Relaxed structures: ZrN on ZnTe(110)

The contact is strained to fit the semiconductor's face, in one or more orientations, and the learned potential PET-MAD chose the terminations. DFT then relaxed each cell, with the semiconductor's middle held.

A periodic cell with two interfaces (N46Te39Zn35Zr48), relaxed in r2SCAN:
168
Lattice="0 6.1147 0 -12.9711 0 0 4.8631 1.5319 42.6948" pbc="T T T"
Te -10.809 1.529 1.081
Te -6.486 1.529 1.081
Te -2.162 1.529 1.081
Zn -8.647 6.115 1.081
Zn -4.324 6.115 1.081
Zn 0 6.115 1.081
Zn -10.809 3.057 3.243
Zn -6.486 3.057 3.243
Zn -2.162 3.057 3.243
Te -8.647 4.586 3.243
Te -4.324 4.586 3.243
Te 0 4.586 3.243
Te -10.809 1.529 5.405
Te -6.486 1.529 5.405
Te -2.162 1.529 5.405
Zn -8.647 6.115 5.405
Zn -4.324 6.115 5.405
Zn 0 6.115 5.405
Zn -10.775 3.077 7.539
Zn -2.193 3.077 7.539
Te 0.002 4.57 7.531
Zn -6.484 3.039 7.575
Te -8.627 4.601 7.597
Te -4.341 4.601 7.597
Zn 0.003 6.148 9.639
Te -10.78 1.521 9.673
Te -6.482 1.492 9.739
Te -2.185 1.521 9.674
Zn -8.646 6.051 9.846
Zn -4.318 6.051 9.847
Zn -6.481 3.372 11.529
Zn -10.672 3.179 11.7
Zn -2.29 3.181 11.7
Te 0.005 4.559 11.757
Te -8.619 4.705 12.112
Te -4.344 4.705 12.114
Zn 0.009 0.56 13.213
Te -10.77 1.61 13.935
Te -2.18 1.616 13.935
Te -6.482 1.674 14.623
Zr -4.84 3.196 16.643
Zr -1.621 3.156 16.604
Zr 1.631 3.156 16.588
N -9.7 4.705 16.634
N -3.266 4.708 16.625
N 0.007 4.702 16.567
Zr -8.127 6.229 16.631
Zr -4.839 6.23 16.631
Zr -1.628 6.253 16.62
Zr 1.634 6.252 16.632
N 0.005 1.649 16.733
Zr -8.12 3.193 16.653
N -6.481 4.715 16.685
N -9.687 1.654 16.812
N -3.277 1.654 16.806
N -8.102 3.185 18.902
N -4.862 3.185 18.902
N -1.622 3.178 18.883
N 1.633 3.179 18.87
N -8.104 6.231 18.899
N -4.859 6.232 18.899
N -1.62 6.236 18.88
N 1.63 6.237 18.883
Zr -6.482 1.649 19.015
Zr -9.718 1.651 18.994
Zr -3.242 1.651 18.984
Zr 0.004 1.653 18.971
Zr -9.724 4.706 18.982
Zr -6.482 4.711 18.982
Zr -3.238 4.706 18.97
Zr 0.002 4.706 18.953
Zr -1.61 3.181 21.239
N -9.726 1.648 21.312
N -6.482 1.65 21.317
N -3.234 1.649 21.303
N 0.004 1.648 21.294
Zr -8.102 3.179 21.26
Zr -4.857 3.18 21.265
Zr 1.619 3.178 21.267
N -9.719 4.707 21.295
N -6.482 4.708 21.295
N -3.24 4.708 21.289
N 0.006 4.708 21.287
Zr -8.101 6.234 21.262
Zr -4.862 6.234 21.261
Zr -1.612 6.234 21.265
Zr 1.622 6.233 21.253
N -1.614 3.179 23.541
N 1.63 3.18 23.545
Zr -9.716 1.648 23.595
Zr -6.486 1.645 23.623
Zr -3.239 1.648 23.589
Zr 0.006 1.649 23.594
N -8.101 3.179 23.561
N -4.863 3.179 23.553
Zr -9.719 4.708 23.596
Zr -6.485 4.708 23.584
Zr -3.235 4.709 23.595
Zr 0.005 4.708 23.596
N -8.102 6.233 23.569
N -4.856 6.234 23.567
N -1.615 6.234 23.559
N 1.623 6.234 23.558
Zr -1.615 3.178 25.839
Zr -8.101 3.183 25.887
Zr -4.854 3.179 25.873
Zr 1.622 3.179 25.861
N -3.236 4.712 25.948
N 0.006 4.713 25.949
Zr -8.097 6.235 25.902
Zr -4.859 6.235 25.886
Zr -1.614 6.238 25.875
Zr 1.627 6.234 25.875
N -9.728 1.65 25.983
N -3.236 1.645 25.961
N 0.007 1.645 25.962
N -6.475 1.651 25.969
N -9.727 4.708 25.977
N -6.475 4.707 25.979
N 1.591 3.183 28.042
N -8.1 3.179 28.124
N -4.819 3.182 28.051
Zr -3.261 1.642 28.232
Zr 0.029 1.645 28.222
Zr -9.732 1.667 28.234
Zr -6.47 1.667 28.219
Zr -3.253 4.722 28.205
Zr 0.025 4.725 28.205
N -4.83 6.233 28.231
N -1.615 6.246 28.173
N 1.604 6.236 28.224
Zr -9.725 4.684 28.258
Zr -6.473 4.685 28.27
N -8.103 6.23 28.288
Te -1.613 3.206 30.233
Te -5.909 3.141 30.921
Te 2.673 3.14 30.919
Zn -8.102 2.09 31.635
Te -3.75 6.232 32.762
Te 0.509 6.231 32.76
Te -8.106 6.077 33.077
Zn -5.805 4.707 33.152
Zn 2.565 4.709 33.151
Zn -1.621 4.887 33.344
Zn -3.778 1.448 35.039
Zn 0.535 1.448 35.039
Te -1.621 3.015 35.141
Zn -8.107 1.567 35.178
Te -5.914 3.038 35.169
Te 2.671 3.039 35.168
Zn -5.946 4.589 37.29
Zn -1.622 4.589 37.29
Zn 2.701 4.589 37.29
Te -8.108 6.118 37.29
Te -3.784 6.118 37.29
Te 0.539 6.118 37.29
Zn -8.108 1.532 39.452
Zn -3.784 1.532 39.452
Zn 0.539 1.532 39.452
Te -5.946 3.061 39.452
Te -1.622 3.061 39.452
Te 2.701 3.061 39.452
Zn -5.946 4.589 41.614
Zn -1.622 4.589 41.614
Zn 2.701 4.589 41.614
Te -8.108 6.118 41.614
Te -3.784 6.118 41.614
Te 0.539 6.118 41.614

A periodic cell with two interfaces (N55Te55Zn50Zr63), relaxed in r2SCAN:
223
Lattice="8.6474 0 0 0 12.2293 0 -1.4574 -4.3349 43.8968" pbc="T T T"
Zn 0 0 1.081
Zn 4.324 0 1.081
Te 2.162 1.529 1.081
Te 6.486 1.529 1.081
Zn 0 6.115 1.081
Zn 4.324 6.115 1.081
Te 2.162 7.643 1.081
Te 6.486 7.643 1.081
Zn 2.162 3.057 3.243
Zn 6.486 3.057 3.243
Te 0 4.586 3.243
Te 4.324 4.586 3.243
Zn 2.162 9.172 3.243
Zn 6.486 9.172 3.243
Te 0 10.701 3.243
Te 4.324 10.701 3.243
Zn 0 0 5.405
Zn 4.324 0 5.405
Te 2.162 1.529 5.405
Te 6.486 1.529 5.405
Zn 0 6.115 5.405
Zn 4.324 6.115 5.405
Te 2.162 7.643 5.405
Te 6.486 7.643 5.405
Zn 6.548 9.254 7.424
Te 4.318 10.588 7.412
Zn 2.134 9.174 7.507
Te 0.011 10.721 7.513
Zn 6.458 3.04 7.625
Zn 2.155 3.059 7.611
Te 0.006 4.593 7.719
Te 4.331 4.621 7.671
Zn 4.524 6.525 9.514
Zn 4.131 -0.252 9.555
Te 6.746 7.909 9.624
Zn -0.256 -0.043 9.681
Te 2.017 1.264 9.671
Te 6.163 1.358 9.734
Zn 0.236 6.362 9.724
Te 2.347 7.924 9.759
Te 4.526 10.729 12.102
Te 0.208 10.9 12.143
Zn 2.083 0.874 12.337
Te 4.945 6.484 12.348
Zn 6.691 8.629 12.256
Zn 5.329 1.637 12.362
Te 8.062 2.815 12.36
Te 2.942 3.742 12.357
Te 0.426 6.431 12.504
Zn 2.222 8.446 12.684
Zr 4.658 8.692 14.405
Zr 2.403 10.807 14.381
Zr 5.485 -0.257 14.539
Zr 0.024 0.773 14.463
Zr 0.814 4.198 14.519
Zr 7.033 6.479 14.53
Zr 3.19 1.975 14.586
Zr 6.347 3.039 14.618
Zr 3.856 5.231 14.633
Zr 7.868 9.66 14.578
N 0.589 -1.016 15.73
N 3.689 0.074 15.743
N 7.612 4.612 15.739
N 6.035 10.092 15.731
N 6.847 1.239 15.757
N 1.319 2.291 15.751
N 4.492 3.466 15.809
N 2.112 5.614 15.82
N 5.188 6.854 15.752
N -0.352 7.891 15.796
N 2.968 9.125 15.861
Zr 1.044 9.343 16.944
Zr 7.36 -0.614 16.997
Zr 1.853 0.432 17.01
Zr -0.493 2.715 17.014
Zr 5.757 4.959 17.042
Zr 0.272 6.085 16.96
Zr 3.34 7.178 16.958
Zr 4.237 10.516 17.048
Zr 4.997 1.621 17.057
Zr 2.629 3.755 17.086
Zr 6.47 8.288 17.061
N 2.347 -1.369 18.339
N 0.01 0.848 18.341
N 3.917 5.316 18.342
N 7.067 6.425 18.34
N 1.551 7.531 18.322
N 7.878 9.765 18.331
N 5.533 -0.236 18.367
N 3.136 1.939 18.381
N 6.307 3.09 18.367
N 0.777 4.187 18.352
N 4.659 8.631 18.355
Zr 2.853 9.012 19.637
Zr 0.509 -1.009 19.672
Zr 3.665 0.141 19.674
Zr 6.804 1.219 19.681
Zr 1.296 2.326 19.675
Zr 4.447 3.452 19.693
Zr 7.586 4.575 19.68
Zr 2.075 5.676 19.655
Zr 5.212 6.784 19.673
Zr -0.294 7.881 19.65
Zr 6.019 10.116 19.671
N 4.168 -1.738 20.934
N 1.815 0.487 20.93
N -0.543 2.719 20.944
N 0.231 6.04 20.948
N 3.359 7.143 20.936
N 6.515 8.276 20.946
N 1 9.365 20.92
N 7.303 -0.619 20.954
N 4.968 1.609 20.966
N 2.597 3.821 20.96
N 5.731 4.926 20.954
Zr 2.299 -1.405 22.198
Zr -0.019 0.861 22.221
Zr 6.262 3.085 22.247
Zr 0.76 4.202 22.22
Zr 3.891 5.31 22.245
Zr 7.029 6.428 22.205
Zr 1.509 7.524 22.186
Zr 4.658 8.616 22.213
Zr 7.803 9.757 22.211
Zr 5.458 -0.246 22.251
Zr 3.128 1.954 22.262
N 5.973 -2.11 23.516
N 0.44 -1.021 23.532
N 3.658 0.115 23.513
N 1.31 2.346 23.535
N 7.559 4.58 23.534
N 2.036 5.662 23.548
N 5.178 6.787 23.525
N 2.772 8.98 23.496
N 6.758 1.249 23.571
N 4.426 3.43 23.597
N -0.325 7.89 23.556
Zr 4.071 -1.765 24.777
Zr 1.817 0.411 24.771
Zr 3.314 7.207 24.828
Zr 6.438 8.254 24.849
Zr 7.281 -0.546 24.897
Zr -0.498 2.664 24.855
Zr 5.663 4.983 24.888
Zr 0.193 6.028 24.898
Zr 0.978 9.395 24.908
Zr 2.619 3.769 24.963
Zr 5.066 1.741 25.061
N 0.049 0.869 26.04
N 6.34 3.212 25.965
N -0.864 -2.441 26.074
N 5.392 -0.282 26.066
N 3.086 1.871 26.112
N 0.713 4.147 26.138
N 3.846 5.383 26.146
N 7.001 6.381 26.147
N 4.592 8.603 26.122
N 2.256 -1.362 26.157
N 1.453 7.498 26.187
Zr 5.893 -2.086 27.189
Zr 3.582 0.05 27.279
Zr 7.519 4.397 27.336
Zr 2.052 5.654 27.319
Zr 2.811 8.992 27.346
Zr 0.435 -0.844 27.384
Zr 1.247 2.248 27.363
Zr 5.146 6.803 27.381
Zr -0.419 7.963 27.413
Te 7.291 1.9 28.987
Te 7.596 -2.165 29.418
Zn 4.364 -1.883 29.549
Zn 0.879 4.212 29.607
Te 7.123 6.26 29.613
Te 3.075 7.052 29.573
Te 2.148 0.531 29.662
Zn 7.14 2.139 31.721
Te 4.903 3.484 31.789
Te 5.012 -2.787 32.027
Te 0.832 -2.853 32.129
Te 0.729 3.48 32.125
Zn 2.863 1.95 32.179
Zn 7.273 8.013 32.211
Zn 2.921 7.949 32.391
Te 7.216 0.351 33.939
Zn 5.079 -1.17 34.141
Zn 5.028 4.639 34.112
Zn 0.655 -1.284 34.183
Te 2.844 0.241 34.163
Te 7.112 6.321 34.21
Zn 0.689 4.94 34.303
Te 2.937 6.268 34.326
Zn 7.198 1.71 36.239
Te 5.041 -2.749 36.306
Zn 2.873 1.777 36.319
Zn 7.166 7.907 36.334
Te 0.685 -2.799 36.361
Te 0.694 3.282 36.359
Te 5.053 3.255 36.357
Zn 2.882 7.951 36.358
Zn 0.705 -1.278 38.492
Zn 5.028 -1.278 38.492
Te 2.866 0.251 38.492
Te 7.19 0.251 38.492
Zn 0.705 4.837 38.492
Zn 5.028 4.837 38.492
Te 2.866 6.366 38.492
Te 7.19 6.366 38.492
Te 0.705 -2.806 40.654
Te 5.028 -2.806 40.654
Zn 2.866 1.78 40.654
Zn 7.19 1.78 40.654
Te 0.705 3.308 40.654
Te 5.028 3.308 40.654
Zn 2.866 7.894 40.654
Zn 7.19 7.894 40.654
Zn 0.705 -1.278 42.816
Zn 5.028 -1.278 42.816
Te 2.866 0.251 42.816
Te 7.19 0.251 42.816
Zn 0.705 4.837 42.816
Zn 5.028 4.837 42.816
Te 2.866 6.366 42.816
Te 7.19 6.366 42.816
